Relaxed point defects in BeZn3Te4 (Pmn21)

Each is one defect in a periodic cell, named by the atoms that it adds and removes. Nearby atoms may have rearranged, and its site needn't be the most stable one. Unless it was free, the lattice is the bulk crystal's, which may come from another functional.

One interstitial H atom (Be8HTe32Zn24, charge +1), loosely relaxed in r2SCAN+rVV10:
65
Lattice="-8.4019 0 6.9391 8.4019 0 6.9391 0 14.5999 0" pbc="T T T"
Te -0.027 11.569 2.424
Te -0.033 3.826 2.512
Te -2.143 0.677 2.59
Te 2.079 0.698 2.589
Te -2.197 7.944 2.578
Te 2.167 7.945 2.574
H -0.12 5.477 2.921
Be -2.221 2.942 3.447
Zn -0.026 13.986 3.445
Be 2.172 2.97 3.452
Zn 4.214 6.591 3.494
Zn -2.157 10.434 3.462
Zn 2.105 10.437 3.454
Zn -0.011 7.267 3.674
Te -6.298 2.97 5.865
Te -2.131 2.985 5.889
Te 2.1 2.981 5.889
Te 6.26 2.963 5.858
Te -4.209 6.673 6.086
Te -0.019 6.683 6.149
Te 4.185 6.68 6.096
Te -6.326 10.476 6.089
Te -2.124 10.47 6.091
Te 2.081 10.468 6.089
Te 6.282 10.474 6.089
Te -4.212 13.846 6.065
Te -0.011 13.844 6.063
Te 4.188 13.844 6.057
Zn -6.31 0.547 6.895
Zn 2.095 0.547 6.9
Zn 6.292 0.544 6.894
Zn -2.106 0.55 6.9
Zn -0.01 4.145 6.898
Zn -4.227 4.195 6.913
Zn 4.196 4.197 6.905
Zn -6.313 7.981 6.886
Zn 6.299 7.979 6.891
Be -4.224 11.552 6.891
Be -0.021 11.55 6.898
Be 4.179 11.55 6.894
Zn -2.141 7.992 6.957
Zn 2.102 7.989 6.962
Te -4.211 11.603 9.351
Te -0.032 11.575 9.358
Te 4.151 11.589 9.357
Te -2.112 0.72 9.523
Te 2.067 0.725 9.522
Te -4.215 4.115 9.545
Te -0.023 4.116 9.537
Te 4.174 4.105 9.54
Te -2.118 7.911 9.568
Te 2.085 7.905 9.568
Be -2.116 3.014 10.334
Be 2.073 3.017 10.339
Zn -0.014 6.609 10.389
Zn 4.157 6.582 10.422
Zn -2.133 10.4 10.399
Zn 2.06 10.392 10.399
Zn -4.196 14.012 10.377
Zn -0.015 13.998 10.37
Zn 4.136 13.997 10.388
Te -0.008 6.663 13.027
Te -0.011 13.845 12.998
Zn -0.024 4.155 13.708
Be -0.022 11.552 13.836

One interstitial H atom (Be8HTe32Zn24, charge -1), loosely relaxed in r2SCAN+rVV10:
65
Lattice="-8.4019 0 6.9391 8.4019 0 6.9391 0 14.5999 0" pbc="T T T"
Te 0.044 11.549 2.43
Te -2.102 0.707 2.605
Te 2.115 0.682 2.625
Te 0.004 4.088 2.618
Te -2.098 7.87 2.596
Te 2.1 7.865 2.561
Be -2.104 3.015 3.423
Be 2.099 2.986 3.432
Zn -2.098 10.395 3.365
Zn -0.004 13.966 3.433
Zn 0.01 6.595 3.453
Zn 2.116 10.3 3.532
Te 2.106 2.949 5.9
Te -6.303 2.953 5.899
Te 6.303 2.972 5.893
Te -2.1 3.132 5.882
Te -2.095 10.32 5.994
Te 4.206 6.634 6.057
Te -4.235 6.692 6.073
Te 0.049 6.686 6.074
Te -6.336 10.504 6.101
Te 2.147 10.504 6.101
Te 4.214 13.823 6.1
Te -4.171 13.914 6.061
Te -0.029 13.913 6.059
Te 6.309 10.426 6.16
Zn -2.1 0.719 6.829
Zn -6.312 0.521 6.938
Zn 2.109 0.518 6.939
Zn 6.301 0.552 6.912
Zn -4.247 4.225 6.933
Zn 0.049 4.218 6.932
Zn 4.2 4.167 6.913
Zn 6.309 7.914 6.911
Zn 2.157 8.05 6.866
Zn -6.348 8.051 6.866
Be 4.209 11.482 6.884
Zn -2.091 7.887 6.968
Be -3.266 12.01 7.261
Be -0.939 12.017 7.263
H -2.103 12.661 7.795
Te -4.204 11.543 9.439
Te 0.003 11.545 9.438
Te 4.165 11.552 9.365
Te -2.104 0.716 9.502
Te 2.103 7.865 9.502
Te 2.082 0.681 9.563
Te -4.206 4.086 9.569
Te 0 4.086 9.568
Te 4.192 4.088 9.556
Te -2.1 7.91 9.57
Be -2.103 2.988 10.365
Be 2.097 2.985 10.37
Zn -4.202 6.595 10.378
Zn 0.001 6.595 10.379
Zn 4.196 6.595 10.391
Zn -4.168 13.969 10.415
Zn -0.042 13.971 10.415
Zn 4.204 13.967 10.374
Zn 2.095 10.303 10.466
Zn -2.098 10.408 10.495
Te 0.009 6.633 12.996
Te -0.014 13.825 13.04
Be 0.004 11.485 13.827
Zn 0.004 4.167 13.853

One interstitial H atom (Be16HTe64Zn48, atomic moments summing to 0.6 μB), loosely relaxed in r2SCAN+rVV10:
129
Lattice="-8.4019 0 -13.8782 -8.4019 0 13.8782 -8.4019 14.5999 0" pbc="T T T"
Be -10.551 2.93 -10.443
Zn -12.592 6.608 -10.396
Zn -14.691 10.377 -10.402
Zn -16.799 13.994 -10.432
Te -10.499 3.005 -7.987
Te -12.593 6.691 -7.785
Te -14.696 10.476 -7.765
Te -16.804 13.852 -7.801
Zn -10.492 0.584 -6.961
Zn -6.31 0.584 -6.963
Zn -8.401 4.226 -6.985
Be -16.801 11.562 -6.964
Be -12.604 11.576 -6.951
Zn -12.601 4.199 -6.949
Zn -14.704 7.975 -6.937
Zn -10.514 8.008 -6.903
Te -16.802 11.598 -4.501
Te -12.607 11.596 -4.492
Te -10.494 0.745 -4.334
Te -6.303 0.746 -4.336
Te -12.597 4.118 -4.313
Te -8.404 4.127 -4.329
Te -14.715 7.901 -4.316
Te -10.511 7.923 -4.297
Be -14.69 3.017 -3.518
Be -10.497 3.036 -3.503
Be -6.309 3.037 -3.505
Zn -12.609 6.616 -3.471
Zn -8.399 6.623 -3.483
Zn -18.897 10.392 -3.473
Zn -14.706 10.392 -3.473
Zn -10.502 10.409 -3.461
Zn -20.988 14.02 -3.49
Zn -16.799 14.022 -3.49
Zn -12.612 14.021 -3.491
Zn -16.803 6.596 -3.43
Te -14.671 2.972 -1.065
Te -10.495 3 -1.036
Te -6.305 3.001 -1.038
Te -12.609 6.683 -0.853
Te -8.4 6.684 -0.864
Te -20.996 13.852 -0.865
Te -16.803 13.858 -0.861
Te -12.611 13.85 -0.866
Te -16.808 6.656 -0.8
Te -18.895 10.482 -0.836
Te -14.711 10.48 -0.836
Te -10.502 10.478 -0.824
Zn -16.803 4.124 -0.105
Zn -14.696 0.561 -0.015
Zn -10.499 0.577 -0.021
Zn -6.302 0.578 -0.022
Zn -2.108 0.559 -0.014
Zn -12.598 4.196 -0.013
Zn -8.4 4.202 -0.007
Zn -4.203 4.197 -0.013
Zn -18.905 7.99 0.004
Zn -14.705 7.986 -0.002
Zn -10.501 7.972 -0.009
Zn -6.3 7.972 -0.006
Be -20.996 11.565 -0.025
Be -16.802 11.571 -0.017
Be -12.608 11.563 -0.026
Be -8.399 11.56 -0.015
Te -21.019 11.611 2.436
Te -12.587 11.601 2.434
Te -8.397 11.565 2.449
Te -16.804 3.617 2.455
Te -16.801 11.616 2.45
Te -14.663 0.662 2.615
Te -10.5 0.75 2.608
Te -6.298 0.75 2.607
Te -2.138 0.654 2.616
Te -12.613 4.113 2.626
Te -8.402 4.119 2.633
Te -4.187 4.112 2.626
Te -10.503 7.899 2.61
Te -6.297 7.896 2.612
Te -18.98 8.024 2.616
Te -14.632 8.006 2.611
H -16.85 5.532 2.97
Be -14.654 2.939 3.437
Be -10.504 3.039 3.442
Be -6.297 3.04 3.442
Zn -12.606 6.613 3.474
Zn -8.399 6.618 3.461
Zn -10.504 10.381 3.474
Zn -18.926 10.478 3.491
Zn -14.678 10.46 3.486
Zn -20.969 13.997 3.466
Zn -16.801 14.042 3.453
Zn -12.637 13.989 3.467
Zn -16.808 7.039 3.576
Te -14.704 3.006 5.892
Te -10.5 3.005 5.908
Te -6.3 3.004 5.908
Te -16.8 6.749 6.145
Te -12.606 6.692 6.089
Te -8.399 6.687 6.079
Te -18.906 10.5 6.122
Te -14.701 10.5 6.119
Te -10.504 10.476 6.113
Te -21.006 13.864 6.089
Te -16.803 13.866 6.08
Te -12.6 13.862 6.09
Zn -10.501 0.579 6.918
Zn -6.299 0.578 6.92
Zn -12.603 4.202 6.929
Zn -8.4 4.207 6.938
Zn -10.497 7.974 6.94
Be -16.803 11.58 6.93
Be -12.598 11.574 6.926
Zn -14.681 8.008 6.967
Te -16.8 11.601 9.392
Te -12.596 11.594 9.386
Te -10.504 0.727 9.542
Te -6.293 0.727 9.543
Te -12.61 4.119 9.565
Te -8.402 4.107 9.578
Te -14.691 7.921 9.577
Te -10.488 7.902 9.562
Be -10.516 3.016 10.36
Zn -12.593 6.616 10.408
Zn -14.697 10.403 10.419
Zn -16.8 14.026 10.4
Te -10.533 2.97 12.814
Te -12.595 6.684 13.026
Te -16.804 13.854 13.029
Te -14.697 10.477 13.054
